Relaxed structures: amorphous SiO2/HfO2 with an oxide layer of 50% Po and 50% Ra

Each slab has the added oxide between SiO2 below and HfO2 above. Learned potentials melted, quenched and relaxed it. DFT then relaxed only its middle, for up to 12 steps.

A slab (Hf24O108Po4Ra4Si24), relaxed in r2SCAN:
164
Lattice="10.5 0 0 0 10.5 0 0 0 31" pbc="T T F"
O 4.485 0.013 5.328
O 4.401 7.62 5.391
O 4.502 2.638 5.875
Si 3.951 9.093 5.927
O 2.312 8.982 5.968
O 3.802 5.15 6.07
Si 5.057 1.201 6.325
O 6.688 1.162 6.49
O 2.048 3.235 6.702
Si 3.596 3.694 6.719
Si 4.222 6.594 6.671
O 0.42 6.954 7.105
Si 1.615 8.083 7.177
O 10.227 4.294 7.328
O 8.996 0.065 7.377
O 5.656 6.439 7.414
O 4.698 9.013 7.391
O 8.428 6.353 7.603
O 2.917 7.122 7.586
Si 7.608 0.792 7.806
O 4.47 0.941 7.842
Si 0.862 3.185 7.803
Si 9.959 5.845 7.844
O 0.477 1.61 7.985
O 0.916 9.347 7.978
Si 10.395 0.1 8.239
O 4.059 3.789 8.266
Si 6.963 6.134 8.306
Si 5.059 10.08 8.539
O 6.933 4.547 8.597
O 8.03 2.126 8.677
O 6.671 10.283 8.705
O 1.39 3.783 9.229
O 10.322 5.879 9.41
Si 7.448 3.348 9.601
Si 3.025 3.769 9.562
O 6.933 7.057 9.645
O 9.863 10.285 9.717
O 4.517 10.084 10.071
O 3.509 5.051 10.393
O 3.134 2.42 10.509
O 8.684 4.05 10.456
O 6.292 2.787 10.602
Si 9.812 5.192 10.769
O 4.706 7.342 10.962
Si 6.297 7.506 11.05
O 0.728 1.285 11.198
Si 10.39 10.401 11.214
O 2.066 7.049 11.3
Si 3.488 6.329 11.398
O 9.204 6.488 11.54
O 6.864 8.98 11.521
Si 2.154 1.829 11.678
O 0.769 9.19 11.747
Po 5.299 0.808 11.793
O 0.467 4.644 11.755
O 9.062 10.44 12.111
O 2.98 0.523 12.237
O 6.806 6.538 12.3
Si 1.448 7.938 12.524
Po 5.59 4.221 12.614
Si 7.922 9.498 12.706
O 1.915 2.85 12.871
O 3.841 5.748 12.856
Si 8.376 6.647 12.898
O 4.672 2.427 12.981
O 7.241 3.243 13.245
Si 0.675 3.86 13.174
O 2.789 8.561 13.26
O 9.776 3.071 13.446
O 8.433 8.16 13.478
O 0.581 7.187 13.598
O 7.089 10.499 13.621
Si 3.028 10.105 13.68
O 4.669 10.231 13.686
O 8.571 5.463 13.961
Si 8.476 3.775 14.143
O 1.056 4.526 14.562
O 5.614 5.008 14.581
O 2.156 0.061 14.904
Po 4.675 6.851 14.956
Hf 6.044 10.187 15.376
O 2.991 6.008 15.614
O 8.412 3.501 15.68
Po 0.976 6.372 15.769
O 4.344 9.267 16.187
Ra 4.379 3.302 16.426
O 6.93 8.835 16.392
O 6.255 1.2 16.503
Ra 0.181 2.467 16.549
O 1.362 8.183 16.731
O 5.313 6.671 16.851
Hf 2.456 9.857 17.029
O 2.93 1.301 17.179
Ra 7.801 5.53 17.207
O 1.078 5.141 17.414
Hf 5.473 8.582 17.938
O 8.974 1.083 18.33
O 6.503 3.43 18.26
Hf 7.009 1.416 18.442
O 9.283 3.96 18.631
O 1.272 10.489 18.587
O 3.666 9.306 18.697
O 3.557 3.72 18.913
O 1.2 2.623 18.973
O 6.6 9.916 19.002
O 4.901 1.537 19.13
Hf 2.864 1.465 19.25
Hf 1.777 4.699 19.395
O 2.518 6.541 19.504
Ra 10.319 8.004 19.456
O 5.436 7.528 19.584
Hf 10.332 1.154 19.794
Hf 5.357 3.468 19.942
O 7.969 6.188 19.865
Hf 8.982 4.4 20.415
Hf 3.463 7.978 20.423
O 7.08 1.609 20.529
O 0.19 5.483 20.713
O 4.772 5.223 20.907
O 9.971 10.179 20.986
O 1.948 1.14 21.12
O 9.947 2.662 21.104
Hf 6.419 6.477 21.102
Hf 6.513 10.209 21.107
O 2.218 3.923 21.234
O 7.047 4.104 21.179
O 1.847 8.618 21.234
O 4.753 2.599 21.667
O 7.271 8.443 21.682
O 4.683 10.368 21.737
O 10 7.724 22.019
O 4.484 7.636 22.171
Hf 1.075 2.605 22.407
Hf 3.76 4.332 22.548
Hf 0.581 9.527 22.692
Hf 6.489 2.601 22.761
Hf 0.687 6.177 22.773
O 7.279 0.515 22.927
O 7.212 6.221 22.907
O 2.735 5.886 23.071
Hf 3.638 0.795 23.306
O 0.287 1.052 23.449
O 0.328 4.22 23.353
Hf 8.501 7.838 23.388
O 2.886 2.723 23.479
O 8.308 2.926 23.644
O 5.52 4.347 23.581
O 2.353 9.85 23.61
O 1.266 7.761 23.858
Hf 3.358 7.919 23.862
O 9.443 9.517 24.005
O 5.354 1.537 24.13
O 9.564 6.26 24.094
Hf 6.394 10.102 24.544
Hf 9.076 1.176 24.564
Hf 6.162 6.06 24.604
O 4.474 9.651 24.562
O 6.96 8.13 24.714
Hf 9.2 4.303 24.779
O 4.408 6.791 25.106
O 7.546 5.061 25.578
O 7.634 0.483 25.734
O 9.799 2.647 25.683

A slab (Hf24O108Po4Ra4Si24), relaxed in r2SCAN:
164
Lattice="10.5 0 0 0 10.5 0 0 0 30" pbc="T T F"
O 0.985 2.749 5.329
O 1.237 5.369 5.456
O 4.037 5.784 5.527
O 2.121 0.061 5.703
O 10.129 0.573 5.704
O 2.299 7.861 5.681
O 9.185 4.072 5.912
Si 1.067 1.28 6.038
Si 0.334 4.105 6.026
O 6.572 4.59 6.015
Si 2.515 6.272 6.004
O 8.583 8.67 6.008
O 7.373 2.01 6.091
O 6.233 7.219 6.075
Si 5.492 5.781 6.341
Si 7.741 3.559 6.543
O 6.373 9.893 6.548
Si 1.964 9.177 6.578
Si 9.562 9.841 6.617
Si 7.108 8.425 6.707
Si 7.122 0.737 7.106
O 0.416 9.106 7.128
O 8.574 0.166 7.633
O 1.441 1.63 7.607
O 0.587 4.054 7.627
O 2.531 6.176 7.622
O 5.068 5.57 7.901
O 2.905 9.26 7.904
O 7.752 3.458 8.198
O 3.155 3.699 8.172
Si 1.657 3.068 8.344
O 7.347 8.009 8.267
O 6.284 1.317 8.363
Si 3.575 5.255 8.456
Si 6.859 2.537 9.263
O 9.472 6.905 9.277
Si 2.512 9.188 9.456
Si 8.045 7.6 9.649
O 1.338 8.108 9.653
O 5.507 3.12 9.948
O 1.447 3.063 9.983
O 3.656 5.753 9.966
O 2.005 0.094 10.128
O 1 5.594 10.228
Si 0.293 7.025 10.201
O 3.844 8.76 10.267
O 7.806 1.917 10.44
O 7.08 6.576 10.457
O 8.433 8.87 10.611
Si 1.247 4.26 11.086
Si 3.791 5.726 11.555
Si 1.554 0.176 11.706
O 10.343 7.491 11.705
Po 4.496 2.574 11.801
Si 3.914 8.648 11.882
Si 9.472 8.876 11.896
O 0.032 10.111 11.858
Si 7.565 1.653 12.037
O 2.655 4.573 11.963
O 5.305 5.28 11.97
Si 6.818 6.029 11.974
O 0.023 4.058 12.064
O 7.975 4.941 12.325
O 3.466 7.12 12.281
O 5.344 9.082 12.369
O 2.626 9.556 12.445
O 7.234 0.171 12.508
O 1.884 1.498 12.537
O 6.356 2.691 12.477
O 8.756 2.397 12.866
Si 9.152 4.005 12.951
O 6.801 7.251 12.999
O 4.532 1.064 13.051
Si 6.866 9.041 13.172
O 8.619 8.856 13.252
Hf 3.082 0.18 14.357
O 9.528 4.337 14.466
O 6.494 9.194 14.754
O 5.498 3.936 14.928
O 3.657 8.928 14.921
Po 0.257 2.127 15.045
O 1.308 0.347 15.226
Po 5.999 2.062 15.225
Po 5.04 7.505 15.576
O 4.172 1.246 15.664
O 1.69 3.241 15.734
Ra 1.379 5.899 15.889
Ra 8.724 9.287 16.4
Ra 7.878 4.885 16.549
O 9.765 1.868 16.76
O 3.527 7.088 16.873
O 6.551 7.442 16.945
O 9.895 6.962 17.034
O 6.516 2.447 17.15
Ra 2.958 2.024 18.045
O 1.039 0.394 18.676
O 8.259 0.464 18.738
O 1.515 5.791 18.703
O 1.343 8.288 18.787
O 4.83 8.52 18.816
O 5.075 0.753 18.872
Hf 10.023 1.668 18.909
O 4.909 5.928 18.872
O 8.103 5.858 18.868
O 8.365 8.346 18.859
Hf 10.146 7.16 19.036
Hf 3.146 7.299 19.024
Hf 6.737 1.812 19.137
Hf 6.503 7.357 19.143
O 8.523 3.087 19.219
O 0.696 3.17 19.351
O 3.234 3.605 20.108
O 6.305 3.502 20.201
Hf 1.504 4.641 20.335
Hf 1.368 9.8 20.342
Hf 8.14 4.66 20.398
Hf 8.364 9.732 20.432
Hf 4.755 9.943 20.369
Hf 4.764 4.756 20.452
O 3.088 8.683 20.544
O 10.116 8.633 20.614
O 6.563 8.745 20.631
O 10.059 5.691 20.674
O 3.032 0.648 20.842
O 9.988 0.769 20.803
O 3.082 6.082 20.842
O 6.7 0.769 20.89
O 6.582 6.022 20.891
O 1.317 4.829 22.513
O 4.826 4.834 22.509
O 8.324 4.833 22.515
O 1.319 10.077 22.511
O 4.828 10.08 22.509
O 8.329 10.08 22.505
O 1.322 2.101 22.711
O 4.825 2.105 22.701
O 8.323 2.107 22.703
O 1.332 7.354 22.708
O 4.831 7.357 22.7
O 8.334 7.355 22.708
Hf 3.075 0.989 22.997
Hf 6.576 0.989 22.99
Hf 10.071 0.987 22.994
Hf 3.081 6.24 22.995
Hf 6.581 6.24 22.995
Hf 10.081 6.237 23.001
Hf 1.323 3.572 24.096
Hf 4.826 3.574 24.09
Hf 8.323 3.573 24.096
Hf 1.332 8.822 24.097
Hf 4.834 8.822 24.091
Hf 8.334 8.825 24.092
O 3.077 2.424 24.521
O 6.573 2.423 24.519
O 10.069 2.42 24.523
O 3.073 4.864 24.462
O 6.572 4.865 24.468
O 10.075 4.862 24.473
O 3.087 7.672 24.523
O 6.58 7.673 24.521
O 10.085 7.67 24.529
O 3.077 10.114 24.465
O 6.585 10.114 24.46
O 10.075 10.111 24.466

A slab (Hf24O108Po4Ra4Si24), relaxed in r2SCAN:
164
Lattice="10.5 0 0 0 10.5 0 0 0 30" pbc="T T F"
O 5.09 1.649 5.318
O 2.459 2.173 5.333
O 3.092 10.142 5.3
O 7.808 2.2 5.583
O 2.63 7.328 5.607
Si 3.602 1.123 5.803
O 6.095 4.151 5.844
O 10.441 2.784 5.898
Si 6.279 2.517 6.035
O 2.141 4.635 5.991
O 9.418 0.23 6.061
O 0.182 6.115 6.053
Si 1.507 3.139 6.23
Si 3.26 8.761 6.15
Si 9.194 1.832 6.359
Si 1.749 6.162 6.383
O 4.846 8.746 6.374
O 8.343 5.433 6.49
O 9.32 8.074 6.617
Si 6.777 5.261 6.835
O 6.265 6.781 6.79
O 7.219 9.412 6.913
Si 9.443 6.507 6.989
Si 8.832 9.543 7.014
Si 6.088 8.315 7.28
O 3.617 1.126 7.434
O 6.202 2.205 7.633
O 2.619 8.9 7.628
O 1.699 2.822 7.825
O 8.988 1.961 7.984
O 1.749 6.509 7.991
O 6.53 4.688 8.335
Si 3.077 2.262 8.461
O 9.324 9.931 8.512
O 4.138 3.494 8.561
O 9.465 6.393 8.621
Si 5.746 3.326 8.711
Si 2.61 7.685 8.703
O 5.972 8.357 8.913
O 3.969 6.852 9.017
Si 9.19 0.915 9.201
O 3.063 1.472 9.853
O 1.664 8.254 9.862
Si 9.718 5.466 10.007
Si 5.113 7.468 9.978
O 10.489 1.343 10.073
O 7.932 1.172 10.152
O 10.495 4.001 10.239
O 6.158 3.394 10.325
O 8.252 5.135 10.565
O 5.886 6.222 10.596
O 0.097 6.401 11.022
Si 0.212 2.596 11.081
Si 6.713 4.878 11.071
Si 0.762 7.892 11.149
O 4.353 8.425 11.052
O 9.994 8.887 11.306
Po 6.29 0.936 11.388
Si 2.968 1.389 11.485
O 7.211 9.565 11.694
O 1.681 2.385 11.775
O 2.671 10.337 11.905
O 4.351 1.792 12.19
O 1.899 7.925 12.323
Si 3.276 8.857 12.279
Si 8.699 9.132 12.28
O 9.669 2.505 12.357
O 6.682 4.836 12.63
O 7.243 1.682 12.978
O 8.323 7.727 12.957
O 9.234 10.413 13.153
Si 8.841 1.467 13.341
Po 6.173 7.626 13.601
O 4.148 8.738 13.611
Ra 9.097 5.251 13.715
O 9.098 1.781 14.894
O 6.87 8.938 14.916
O 6.7 6.357 15.14
Po 3.234 3.082 15.487
O 9.804 7.295 15.498
O 10.365 3.919 15.678
O 5.212 2.809 15.903
O 7.687 3.679 15.92
Si 9.134 2.993 16.082
O 3.333 4.904 16.147
Hf 8.115 7.634 16.221
Ra 5.741 0.133 16.735
Ra 0.456 0.066 16.815
O 2.675 2.025 17.128
Po 6.048 4.411 17.069
O 3.667 9.214 17.25
Ra 1.021 5.906 17.287
O 8.044 5.999 17.385
O 9.238 2.237 17.463
O 8.456 9.136 17.461
O 4.738 3.604 18.59
O 7.138 3.93 18.884
O 1.706 8.005 18.919
O 4.478 0.669 19.033
O 1.832 3.801 18.982
O 1.87 0.565 19.059
Hf 3.164 9.442 19.06
O 9.681 0.416 19.179
O 7.187 0.568 19.173
Hf 3.185 2.322 19.217
O 6.998 7.616 19.24
Hf 8.274 5.855 19.324
Hf 8.579 2.194 19.442
O 9.624 4.37 19.53
O 9.624 7.279 19.514
Hf 8.436 9.243 19.54
O 4.67 9.078 20.431
O 4.739 5.763 20.471
Hf 5.771 0.567 20.62
Hf 0.76 3.939 20.628
Hf 5.705 4.005 20.575
Hf 0.598 0.499 20.686
Hf 5.738 7.439 20.744
Hf 0.775 7.711 20.651
O 4.576 2.383 20.849
O 9.972 2.244 20.863
O 7.17 2.333 21.046
O 9.933 9.28 20.963
O 2.004 2.253 21.077
O 7.25 5.694 21.105
O 1.481 5.817 21.076
O 1.988 9.365 21.15
O 7.13 9.371 21.165
O 0.763 0.556 22.776
O 6.013 0.551 22.787
O 6.009 4.046 22.789
O 0.759 4.051 22.776
O 6.01 7.542 22.789
O 0.761 7.553 22.777
O 8.541 0.549 22.981
O 3.293 0.55 22.971
O 8.536 4.046 22.989
O 3.288 4.055 22.974
O 8.539 7.548 22.984
O 3.29 7.553 22.973
Hf 2.175 2.302 23.255
Hf 7.424 2.296 23.276
Hf 2.174 5.803 23.257
Hf 7.424 5.797 23.276
Hf 2.175 9.303 23.257
Hf 7.427 9.298 23.271
Hf 4.759 0.549 24.368
Hf 10.016 0.549 24.366
Hf 4.757 4.05 24.37
Hf 10.016 4.047 24.368
Hf 4.758 7.549 24.37
Hf 10.014 7.549 24.367
O 0.811 2.302 24.733
O 6.054 2.296 24.748
O 0.81 5.8 24.734
O 6.055 5.794 24.748
O 0.809 9.304 24.732
O 6.054 9.299 24.739
O 3.612 2.301 24.784
O 8.869 2.296 24.801
O 3.612 5.803 24.789
O 8.87 5.8 24.797
O 3.611 9.301 24.792
O 8.868 9.3 24.798

A slab (Hf24O108Po4Ra4Si24), relaxed in r2SCAN:
164
Lattice="10.5 0 0 0 10.5 0 0 0 30" pbc="T T F"
O 4.387 8.602 5.289
O 2.157 7.042 5.429
O 7.006 9.18 5.454
O 1.742 9.541 5.507
O 4.971 0.527 5.699
O 9.665 8.575 5.717
Si 2.89 8.423 5.865
Si 5.517 9.542 6.006
O 5.868 2.868 6.144
O 10.315 5.756 6.109
O 10.125 0.453 6.237
O 2.182 4.626 6.169
O 7.888 6.806 6.213
O 8.047 4.34 6.314
Si 8.16 8.385 6.288
Si 0.329 9.527 6.327
Si 1.388 6 6.407
O 3.144 2.26 6.452
Si 4.702 1.822 6.611
O 0.4 2.81 6.627
Si 8.85 5.644 6.778
Si 1.938 3.24 6.932
Si 7.188 3.207 7.035
Si 9.874 1.693 7.209
O 8.286 2.009 7.191
O 3.113 8.473 7.482
O 5.635 9.435 7.619
O 1.496 6.551 7.938
O 8.072 8.752 7.882
O 0.643 9.047 7.865
O 4.987 1.571 8.203
O 8.966 5.626 8.401
Si 1.843 8.073 8.406
O 1.97 3.516 8.517
O 6.578 3.609 8.505
O 10.328 1.296 8.693
Si 6.776 9.222 8.746
Si 5.661 2.578 9.321
O 6.134 7.766 9.336
O 2.003 8.409 9.943
O 4.439 3.333 10.019
Si 1.546 3.94 10.001
Si 9.22 5.351 9.965
O 0.211 4.782 10.063
O 7.112 10.023 10.088
Si 0.07 1.384 10.297
O 6.63 2.063 10.503
O 8.242 4.211 10.567
O 1.242 2.478 10.707
O 2.64 4.845 10.779
Si 5.503 7.356 10.777
O 0.647 10.485 10.829
O 9.13 6.686 10.863
O 5.236 5.719 10.992
O 9.206 1.778 11.06
Si 4.194 4.49 11.137
O 4.212 8.115 11.247
Si 7.902 2.766 11.273
Si 1.45 9.16 11.266
Si 7.312 9.37 11.601
O 6.707 7.87 11.789
O 8.888 9.164 11.86
O 0.617 7.994 12.021
Si 9.523 7.676 12.118
O 2.487 9.643 12.442
Po 3.355 1.776 12.583
O 4.203 3.74 12.58
O 6.679 10.414 12.642
O 7.626 2.997 12.818
Po 3.348 7.933 13.387
O 9.133 7.091 13.538
Po 8.121 5.162 13.627
O 2.053 2.063 13.917
O 4.708 1.082 13.96
O 4.944 8.931 14.03
Si 5.778 10.329 13.999
O 9.704 4.399 14.407
Ra 9.607 1.765 14.533
O 2.542 8.074 15.164
O 6.93 5.24 15.26
O 6.619 10.44 15.325
Po 5.809 3.409 15.83
O 7.583 2.573 16.339
Ra 3.055 0.297 16.519
O 0.69 1.54 16.521
Ra 2.121 5.774 16.858
O 8.946 0.121 16.997
O 5.226 1.843 17.219
O 4.764 4.406 17.193
Hf 6.951 0.652 17.27
Si 10.461 0.504 17.524
O 0.94 9.692 17.569
Ra 8.476 7.793 17.847
O 0.347 6.734 18.624
O 6.238 9.738 18.589
O 10.285 1.427 18.923
O 2.971 1.904 18.925
O 6.201 6.924 18.873
O 3.184 7.14 18.94
O 7.299 1.542 18.964
Hf 4.692 3.26 19.108
O 10.146 4.117 19.122
O 2.895 4.402 19.072
O 3.218 9.653 19.097
O 6.687 4.106 19.201
Hf 1.367 8.45 19.364
Hf 4.855 8.278 19.476
O 10.018 9.208 19.499
Hf 1.354 3.003 19.582
Hf 8.429 3.102 19.614
O 8.449 6.714 20.278
O 4.995 1.679 20.43
Hf 6.637 5.767 20.506
Hf 10.208 5.815 20.484
Hf 6.721 0.416 20.62
Hf 3.197 0.555 20.575
Hf 3.104 5.823 20.645
Hf 10.047 0.258 20.707
O 4.761 4.404 20.886
O 1.388 6.98 20.904
O 1.399 1.646 20.963
O 8.522 1.712 21.021
O 4.839 6.954 20.994
O 4.982 9.675 21.048
O 1.387 4.399 21.081
O 8.396 4.404 21.122
O 1.481 9.673 21.052
O 8.234 9.699 21.126
O 3.142 0.317 22.738
O 6.636 0.321 22.74
O 10.143 0.323 22.737
O 3.135 5.572 22.742
O 6.637 5.569 22.742
O 10.134 5.572 22.741
O 3.138 3.044 22.928
O 6.633 3.043 22.933
O 10.135 3.046 22.935
O 3.136 8.293 22.938
O 6.64 8.291 22.93
O 10.132 8.295 22.936
Hf 1.386 4.161 23.221
Hf 4.885 4.163 23.223
Hf 8.384 4.161 23.223
Hf 1.385 9.409 23.221
Hf 4.888 9.409 23.222
Hf 8.385 9.411 23.221
Hf 3.138 1.573 24.319
Hf 6.634 1.576 24.324
Hf 10.137 1.574 24.321
Hf 3.133 6.823 24.328
Hf 6.636 6.825 24.325
Hf 10.131 6.823 24.326
O 1.39 0.278 24.692
O 4.889 0.28 24.694
O 8.389 0.284 24.689
O 1.39 2.719 24.744
O 1.383 5.527 24.697
O 4.882 5.531 24.698
O 8.383 5.531 24.697
O 4.888 7.972 24.749
O 4.883 2.724 24.751
O 8.383 2.724 24.75
O 1.379 7.97 24.75
O 8.382 7.976 24.756

A slab (Hf24O108Po4Ra4Si24), relaxed in r2SCAN:
164
Lattice="10.5 0 0 0 10.5 0 0 0 30" pbc="T T F"
O 2.104 0.169 5.417
O 1.002 2.716 5.354
O 2.278 7.878 5.376
O 9.487 4.816 5.471
O 1.642 5.239 5.483
O 3.65 2.209 5.619
O 10.461 9.365 5.678
Si 0.465 4.179 5.896
Si 2.14 1.703 5.969
Si 1.547 9.244 5.958
O 7.857 9.764 6.025
O 6.905 5.936 6.119
O 4.192 6.049 6.061
Si 2.596 6.413 6.081
O 9.032 7.354 6.062
O 5.622 3.816 6.218
Si 8.516 5.862 6.332
O 6.033 1.217 6.391
Si 9.152 8.893 6.49
Si 4.952 2.414 6.567
Si 5.515 5.344 6.734
Si 6.982 0.121 7.093
O 0.287 3.91 7.486
O 2.01 1.713 7.605
O 2.138 6.531 7.636
O 1.738 9.137 7.561
O 8.753 5.523 7.896
O 6.092 9.52 7.923
O 8.085 0.843 8.076
O 4.447 2.524 8.117
O 9.304 9.105 8.125
O 5.449 5.414 8.37
O 3.814 0.083 8.485
Si 2.284 7.912 8.458
Si 3.244 1.565 8.647
Si 9.769 4.477 8.586
O 3.886 8.082 8.707
Si 4.805 9.402 8.894
Si 9.102 10.412 9.021
O 8.83 3.406 9.399
O 0.19 0.124 9.53
O 0.231 5.151 9.71
O 1.333 8.07 9.765
Si 5.595 5.471 9.972
O 2.76 2.072 10.08
O 5.196 9.691 10.43
O 8.36 10.094 10.438
O 5.946 3.96 10.462
O 4.096 5.826 10.523
O 6.784 6.48 10.537
Si 0.979 9.511 10.466
O 6.567 1.358 11.02
Po 7.614 3.105 11.196
Si 0.121 5.306 11.301
O 2.307 9.864 11.32
Si 5.458 0.315 11.579
O 9.388 6.347 11.582
Si 3.05 2.263 11.653
O 10.398 9.227 11.704
O 9.686 1.371 11.79
Si 3.24 5.381 11.834
O 1.621 5.755 11.787
Si 9.184 10.311 11.822
Si 7.765 6.548 11.876
O 3.452 3.789 12.025
O 4.206 1.232 12.09
O 10.27 3.888 12.081
O 1.674 2.052 12.458
O 7.384 5.149 12.635
Si 0.134 2.394 12.687
O 7.524 7.882 12.748
O 5.838 9.916 12.852
O 3.818 6.241 13.052
Po 2.09 8.606 13.128
O 8.41 10.16 13.236
O 7.509 2.629 13.573
Si 7.023 9.217 13.713
O 1.499 10.283 14.016
O 10.178 2.182 14.194
O 3.627 8.55 14.419
Hf 7.54 4.441 14.53
Hf 8.465 1.356 14.948
O 9.186 5.46 14.927
O 6.331 8.205 14.915
Hf 4.217 6.57 14.992
O 0.82 7.922 15.123
O 6.964 10.473 15.084
O 5.822 5.259 15.233
O 2.535 5.753 15.58
O 9.733 10.389 15.746
Hf 0.354 5.932 15.964
Po 1.031 9.724 16.003
O 8.115 3.055 16.053
Po 5.314 9.506 16.275
O 0.423 4.048 16.615
O 4.533 7.682 16.74
O 9.661 6.963 17.115
Ra 3.082 3.749 17.239
Ra 7.089 6.664 17.415
Hf 9.529 3.04 17.645
O 8.746 1.216 17.788
O 6.167 9.472 18.121
O 0.676 9.294 18.282
O 5.214 5.027 18.357
O 1.183 6.022 18.394
O 0.507 2.108 18.688
Hf 10.26 7.539 18.919
O 8.439 3.847 19.035
O 3.245 1.511 19.141
O 8.742 8.876 19.086
Hf 9.805 0.237 19.206
Ra 6.256 2.038 19.195
O 8.742 6.375 19.842
Ra 3.241 9.347 20.001
O 3.103 4.081 20.136
O 3.379 6.761 20.142
Hf 1.846 2.238 20.216
Hf 1.77 5.639 20.25
Hf 4.933 5.552 20.155
Hf 7.095 9.252 20.283
O 8.296 0.409 20.424
O 6.028 7.356 20.639
O 0.806 0.51 20.715
O 5.683 0.044 20.751
O 0.34 4.051 20.782
O 6.358 4.162 20.806
Hf 8.542 4.787 20.768
O 0.673 7.313 20.76
O 2.033 2.131 22.417
O 7.28 2.127 22.405
O 2.036 5.628 22.423
O 7.283 5.633 22.407
O 2.033 9.123 22.416
O 7.281 9.125 22.411
O 4.753 2.119 22.605
O 10.008 2.129 22.606
O 4.758 5.622 22.614
O 10.01 5.626 22.611
O 4.757 9.12 22.611
O 10.008 9.127 22.605
Hf 0.624 0.376 22.896
Hf 5.871 0.372 22.894
Hf 0.626 3.877 22.905
Hf 5.869 3.871 22.889
Hf 0.627 7.377 22.902
Hf 5.875 7.372 22.899
Hf 3.289 2.118 24.001
Hf 8.536 2.126 23.99
Hf 3.292 5.619 24.007
Hf 8.536 5.626 23.993
Hf 3.289 9.118 24.002
Hf 8.539 9.126 23.993
O 1.997 0.375 24.368
O 4.44 0.368 24.427
O 7.245 0.382 24.363
O 9.686 0.376 24.419
O 1.997 3.871 24.38
O 4.441 3.866 24.424
O 7.244 3.878 24.356
O 9.684 3.875 24.426
O 1.997 7.378 24.378
O 4.44 7.368 24.429
O 7.246 7.377 24.372
O 9.686 7.378 24.42

A slab (Hf24O108Po4Ra4Si24), relaxed in r2SCAN:
164
Lattice="10.5 0 0 0 10.5 0 0 0 30" pbc="T T F"
O 3.56 4.599 5.239
O 1.228 3.155 5.442
O 6.222 5.467 5.494
O 5.62 2.829 5.566
O 1.014 5.761 5.592
O 0.452 0.403 5.837
Si 5.069 4.354 5.886
Si 2.032 4.522 5.891
O 8.871 6.285 5.907
O 6.392 0.08 5.95
O 6.923 8.059 6.015
O 0.21 8.219 6.097
Si 7.275 6.494 6.248
Si 0.953 1.858 6.403
Si 10.4 6.647 6.394
Si 6.131 1.59 6.518
Si 7.186 9.444 6.829
Si 10.399 9.663 6.77
O 8.786 9.761 6.94
O 2.431 1.623 7.013
O 7.603 1.926 7.077
O 10.278 2.245 7.457
O 4.848 4.446 7.493
O 2.263 4.556 7.503
O 5.017 1.381 7.671
O 8.531 4.134 7.833
O 7.056 6.276 7.84
Si 8.781 2.547 7.965
O 0.083 6.417 8.004
Si 3.51 1.493 8.205
O 0.661 9.747 8.215
O 6.623 9.384 8.365
Si 3.548 4.322 8.462
Si 7.683 5.137 8.771
O 2.622 8.022 8.815
O 3.064 0.186 9.014
O 3.448 2.837 9.109
Si 1.968 9.5 9.126
O 8.668 2.2 9.532
O 3.541 5.532 9.529
Si 10.235 6.273 9.596
O 6.608 4.384 9.765
O 8.696 5.859 9.791
Si 7.144 9.51 9.879
Si 3.284 7.057 9.956
O 8.584 10.189 10.041
O 0.629 5.092 10.294
O 4.731 7.701 10.292
O 10.49 7.647 10.422
O 5.958 10.471 10.531
Si 9.052 1.12 10.662
O 7.22 8.114 10.704
O 1.7 9.531 10.717
O 0.127 1.101 11.005
Si 6.106 4.332 11.312
O 2.406 7.176 11.322
O 4.649 3.617 11.378
Si 5.914 7.478 11.382
Si 1.112 8.194 11.465
O 6.01 5.926 11.805
Si 0.798 4.733 11.9
O 8.186 1.314 12.011
Po 4.721 10.327 12.017
O 2.556 2.017 12.149
O 2.398 4.641 12.135
O 0.203 3.277 12.233
Si 0.876 1.791 12.316
Si 3.397 3.407 12.419
O 7.005 3.545 12.388
O 5.463 8.476 12.638
O 0.091 5.887 12.753
O 0.772 8.598 12.954
O 5.773 1.155 13.098
Si 7.238 2.079 13.104
O 0.6 0.932 13.613
Po 9.682 9.757 13.8
O 4 3.604 13.919
O 8.708 7.709 13.852
Po 4.248 5.758 14.134
O 7.717 2.031 14.584
Po 9.581 6.14 14.631
O 5.958 5.739 14.971
O 1 4.102 15.076
O 10.053 9.543 15.632
O 3.219 6.268 15.726
O 0.51 6.797 15.823
Hf 1.659 5.066 16.554
Ra 9.171 2.592 16.844
Ra 4.911 2.205 16.995
Ra 5.603 7.702 17.046
O 4.117 10.087 17.353
O 3.203 4.219 17.594
O 7.111 3.746 17.82
O 0.168 4.455 17.754
O 7.73 8.816 17.983
Ra 0.032 9.403 18.185
O 2.058 0.836 19.098
O 2.313 8.517 19.127
O 8.646 0.638 19.201
Hf 3.639 9.989 19.212
O 5.623 0.763 19.284
O 1.851 6.009 19.29
O 5.365 5.996 19.277
O 5.311 8.691 19.443
Hf 3.572 4.814 19.5
Hf 7.107 9.749 19.545
Hf 6.925 4.568 19.571
O 8.83 5.489 19.569
Hf 0.318 4.671 19.712
O 4.995 3.447 19.877
O 10.28 2.791 20.076
O 2.15 3.631 20.352
O 10.468 8.102 20.575
Hf 1.737 1.721 20.794
O 7.361 2.991 20.758
Hf 1.952 7.428 20.832
Hf 8.9 1.615 20.9
Hf 5.546 1.838 20.943
O 7.332 8.286 20.932
Hf 8.886 6.951 21.001
Hf 5.322 7.313 20.972
O 3.653 0.908 21.244
O 3.646 5.908 21.319
O 3.644 8.458 21.304
O 7.121 0.502 21.436
O 7.003 5.793 21.438
O 0.132 0.607 21.455
O 0.133 5.71 21.474
O 1.87 1.755 23.069
O 5.373 1.759 23.066
O 8.864 1.762 23.07
O 1.886 7.004 23.062
O 5.38 7.008 23.062
O 8.872 7.009 23.069
O 1.878 4.477 23.262
O 5.379 4.48 23.264
O 8.878 4.483 23.272
O 1.875 9.729 23.258
O 5.379 9.732 23.257
O 8.877 9.731 23.261
Hf 3.627 0.346 23.547
Hf 7.127 0.351 23.549
Hf 3.63 5.595 23.548
Hf 0.126 0.345 23.551
Hf 0.131 5.593 23.552
Hf 7.127 5.599 23.554
Hf 1.881 8.257 24.647
Hf 5.38 8.261 24.646
Hf 1.876 3.009 24.654
Hf 5.375 3.009 24.654
Hf 8.874 3.01 24.659
Hf 8.878 8.262 24.652
O 0.12 1.713 25.025
O 3.625 1.715 25.021
O 7.119 1.717 25.027
O 0.135 6.963 25.019
O 3.634 6.966 25.02
O 7.124 6.968 25.026
O 0.13 4.155 25.084
O 3.624 4.159 25.08
O 7.125 4.16 25.084
O 0.128 9.404 25.078
O 3.628 9.408 25.072
O 7.13 9.411 25.075
